Relaxed crystal structures

YZr4N6 (C2/m), relaxed in r2SCAN:
{"group": "C2/m", "cell": {"a": 5.644, "b": 9.893, "c": 5.611, "beta": 109.7}, "sites": [["Y", "2c", 0, 0, 0.5], ["Zr", "4g", 0, 0.1688, 0], ["Zr", "4h", 0, 0.339, 0.5], ["N", "4i", 0.2444, 0, 0.2528], ["N", "8j", 0.2608, 0.3146, 0.2565]]}

Ca9Bi3N2 (P-3m1), relaxed in r2SCAN:
{"group": "P-3m1", "cell": {"a": 6.992, "c": 8.579}, "sites": [["Ca", "3e", 0.5, 0, 0], ["Ca", "6i", 0.1734, 0.8266, 0.3237], ["Bi", "1a", 0, 0, 0], ["Bi", "2d", "1/3", "2/3", 0.6645], ["N", "2d", "1/3", "2/3", 0.1664]]}
